Relaxed surfaces of Ca2SrCd2S5 (R3m)

Miller indices refer to the conventional cell with roughly a = 4.0 Å, c = 48.2 Å. A slab's termination, or an adsorbate's site, needn't be the most stable one. Unless it was free, the lattice is the bulk crystal's, which may come from another functional.

A (1 0 -1 10) slab (8 Ca, 8 Cd, 20 S and 4 Sr atoms), relaxed in r2SCAN+rVV10 with the first 20 atoms held:
40
Lattice="4.0136 0 0 0 19.8257 0 0 0 24.1186" pbc="T T F"
S 2.007 17.633 10.521
S 2.007 5.566 10.644
Sr 0 15.492 10.635
Cd 0 19.51 10.597
S 2.007 1.577 10.661
Ca 0 3.57 10.654
Cd 0 7.454 10.712
S 2.007 9.346 10.778
Ca 0 11.339 10.77
S 2.007 13.341 10.756
S 0 19.665 13.341
Cd 2.007 1.715 13.418
S 0 3.609 13.482
Ca 2.007 5.601 13.474
S 0 7.597 13.465
Cd 2.007 9.486 13.533
Sr 2.007 17.523 13.455
S 0 11.378 13.598
Ca 2.007 13.37 13.591
S 0 15.373 13.576
S 0 15.614 7.647
S 0 3.579 7.803
Sr 2.007 13.406 7.764
S 0 19.369 7.827
Ca 2.007 1.547 7.893
S 0 7.296 7.94
S 0 11.263 7.874
Cd 2.007 17.468 7.923
Cd 2.007 5.428 8.044
Ca 2.007 9.277 8.012
Cd 0 3.755 16.091
S 2.007 1.927 16.238
Ca 0 7.621 16.234
Cd 0 11.501 16.2
S 2.007 5.608 16.322
S 2.007 9.621 16.301
Sr 0 19.624 16.325
S 2.007 13.363 16.441
Ca 0 15.409 16.356
S 2.007 17.432 16.44

A (11-20) slab (12 Ca, 12 Cd, 30 S and 6 Sr atoms), relaxed in r2SCAN+rVV10 with the first 20 atoms held:
60
Lattice="6.9517 0 0 2.3172 16.0878 0 0 0 25.4339" pbc="T T F"
S 2.317 1.619 11.714
Cd 4.634 3.111 11.714
S 6.952 4.608 11.714
Ca 2.317 6.23 11.714
S 4.634 7.863 11.714
Sr 6.952 9.679 11.714
S 2.317 11.483 11.714
Cd 4.634 12.961 11.714
S 6.952 14.46 11.714
Ca 2.317 16.081 11.714
S 5.793 1.619 13.72
Cd 1.159 3.111 13.72
S 3.476 4.608 13.72
Ca 5.793 6.23 13.72
S 1.159 7.863 13.72
Sr 3.476 9.679 13.72
S 5.793 11.483 13.72
Cd 8.11 12.961 13.72
S 3.476 14.46 13.72
Ca 5.793 16.081 13.72
Sr 6.906 9.713 7.53
S 4.566 7.839 7.567
S 2.517 11.592 7.568
S 2.443 1.685 7.715
S 6.818 4.509 7.707
S 6.863 14.395 7.704
Ca 2.328 6.152 7.803
Ca 2.33 16.066 7.807
Cd 4.676 12.973 8.029
Cd 4.633 3.1 8.055
S 8.067 7.908 9.512
Sr 3.477 9.671 9.546
Cd 8.146 12.92 9.484
Cd 1.153 3.101 9.555
Ca 5.763 6.276 9.577
S 5.887 11.354 9.64
S 5.835 1.519 9.711
S 3.447 4.674 9.749
S 3.454 14.525 9.716
Ca 5.803 16.073 9.664
S 2.359 1.519 15.723
S 6.923 4.674 15.685
S 6.93 14.525 15.718
S 2.411 11.354 15.793
Ca 2.327 16.073 15.77
Cd 4.629 3.101 15.879
Ca 2.287 6.276 15.857
S 4.591 7.908 15.922
Sr 6.953 9.671 15.888
Cd 4.67 12.92 15.95
Cd 1.157 3.1 17.379
Cd 8.152 12.973 17.405
Ca 5.804 6.152 17.631
Ca 5.806 16.066 17.627
S 5.919 1.685 17.719
S 3.342 4.509 17.727
S 3.387 14.395 17.73
S 8.041 7.839 17.867
Sr 3.43 9.713 17.903
S 5.993 11.592 17.866

A (10-17) slab (16 Ca, 16 Cd, 40 S and 8 Sr atoms), relaxed in r2SCAN+rVV10 with the first 30 atoms held:
80
Lattice="8.0271 0 0 -2.0068 18.0165 0 0 0 27.815" pbc="T T F"
Cd 2.007 2.257 11.774
Cd 6.02 2.257 11.774
S 0 4.115 12.135
S 4.014 4.115 12.135
Ca 2.007 6.084 12.44
Ca 6.02 6.084 12.44
S 0 8.065 12.739
S 4.014 8.065 12.739
Sr 2.007 10.208 12.956
Sr 6.02 10.208 12.956
S 0 12.34 13.178
S 4.014 12.34 13.178
Cd 2.007 14.182 13.548
Cd 6.02 14.182 13.548
S 0 16.041 13.908
S 4.014 16.041 13.908
Ca -2.007 18.011 14.212
Ca 2.007 18.011 14.212
S 2.007 1.967 14.515
S 6.02 1.967 14.515
Cd 0 3.821 14.878
Cd 4.014 3.821 14.878
S 2.007 5.68 15.239
S 6.02 5.68 15.239
Ca 0 7.649 15.543
Ca 4.014 7.649 15.543
S 2.007 9.629 15.843
S 6.02 9.629 15.843
Sr 0 11.772 16.06
Sr 4.014 11.772 16.06
S 0 13.31 7.539
Ca 1.834 15.139 8.112
Ca 6.193 15.139 8.112
S 4.013 16.891 8.255
S 0 17.12 8.364
Cd -0.017 0.766 8.914
Cd 4.03 0.765 8.914
S 6.02 2.53 9.025
S 2.008 2.594 9.058
Ca 0.006 4.51 9.411
Ca 4.008 4.512 9.412
S 6.027 6.445 9.559
S 2 6.457 9.562
Sr 0 8.59 9.788
Sr 4.015 8.554 9.782
S 2.046 10.719 10.028
S 5.983 10.719 10.028
Cd 0.001 12.495 9.953
Cd 4.014 12.438 10.603
S 2.055 14.431 10.746
S 5.971 14.43 10.746
Ca 4.013 16.406 11.088
Ca 0 16.387 11.163
S 0.001 0.359 11.487
S 4.013 0.359 11.487
S 1.984 13.9 16.378
S 6.044 13.9 16.378
Cd 4.014 15.679 16.647
Cd 0.001 15.759 16.723
S 1.975 17.628 16.975
S 6.053 17.628 16.974
Ca 2.007 1.678 17.23
Ca 6.021 1.613 17.538
S 0.015 3.571 17.618
S 3.999 3.571 17.617
Cd 2.005 5.406 17.835
Cd 6.023 5.395 17.829
S -0.001 7.195 18.355
S 4.016 7.188 18.357
Ca 2.018 9.174 18.589
Ca 6.01 9.175 18.589
S 0.001 11.131 19.022
S 4.014 11.157 19.004
Sr 1.959 13.254 19.273
Sr 6.07 13.254 19.273
S 4.014 15.162 19.378
S 0.001 15.683 19.596
Cd 2.25 17.066 19.551
Cd 5.78 17.065 19.551
S 6.023 0.702 20.193

A (10-14) slab (16 Ca, 16 Cd, 40 S and 8 Sr atoms), relaxed in r2SCAN+rVV10 with the first 28 atoms held:
80
Lattice="8.0271 0 0 0 16.7421 0 0 0 28.7646" pbc="T T F"
S 2.007 5.391 12.444
S 6.02 5.391 12.444
Cd 2.007 14.058 12.358
Cd 6.02 14.058 12.358
Ca 0 7.269 13.108
Ca 4.014 7.269 13.108
S 0 15.819 13.057
S 4.014 15.819 13.057
Ca 2.007 0.956 13.721
Ca 6.02 0.956 13.721
S 2.007 9.159 13.769
S 6.02 9.159 13.769
S 0 2.839 14.385
S 4.014 2.839 14.385
Sr 0 11.225 14.38
Sr 4.014 11.225 14.38
S 2.007 13.28 14.994
S 6.02 13.28 14.994
Cd 2.007 4.593 15.085
Cd 6.02 4.593 15.085
Cd 0 15.021 15.698
Cd 4.014 15.021 15.698
S 0 6.353 15.784
S 4.014 6.353 15.784
S 2.007 0.039 16.397
S 6.02 0.039 16.397
Ca 2.007 8.231 16.448
Ca 6.02 8.231 16.448
Sr 0 9.909 7.54
S 0 1.359 7.714
S 2.01 11.593 8.254
S 6.017 11.593 8.254
Cd 1.755 2.846 8.678
Cd 6.273 2.846 8.678
S 4.014 4.233 8.942
S 0 4.705 9.215
Cd 0 13.075 9.208
Cd 4.014 13.061 9.176
S 2.025 14.856 9.782
S 6.002 14.856 9.782
Ca 2.078 6.289 9.854
Ca 5.949 6.289 9.854
S 0 8.255 10.005
Ca 0 16.707 10.192
S 4.014 8.108 10.367
Ca 4.014 16.607 10.464
Sr 2.05 10.259 10.893
Sr 5.978 10.259 10.893
S 2.034 1.856 11.097
S 5.993 1.856 11.097
Cd 4.014 3.593 11.736
S 0 12.232 11.716
S 4.014 12.26 11.708
Cd 0 3.645 11.796
Ca 4.014 1.949 17.027
Ca 0 1.92 17.106
S 0 10.126 17.137
S 4.014 10.14 17.113
S 1.966 3.773 17.754
S 6.061 3.773 17.754
Sr 1.973 12.167 17.895
Sr 6.054 12.167 17.895
Cd 0 5.696 18.27
S 0 14.333 18.402
S 4.014 14.154 18.748
Cd 4.014 5.56 18.882
Cd 1.967 15.981 18.871
Cd 6.06 15.981 18.871
S 1.951 7.252 19.107
S 6.076 7.252 19.107
S 4.014 0.772 19.686
Ca 4.014 9.11 19.722
Ca 0 9.219 19.814
S 0 0.999 19.855
Ca 2.18 2.697 20.249
Ca 5.847 2.697 20.249
S 2.06 10.896 20.545
S 5.967 10.896 20.545
S 4.014 4.368 21.151
Sr 4.014 12.665 21.258
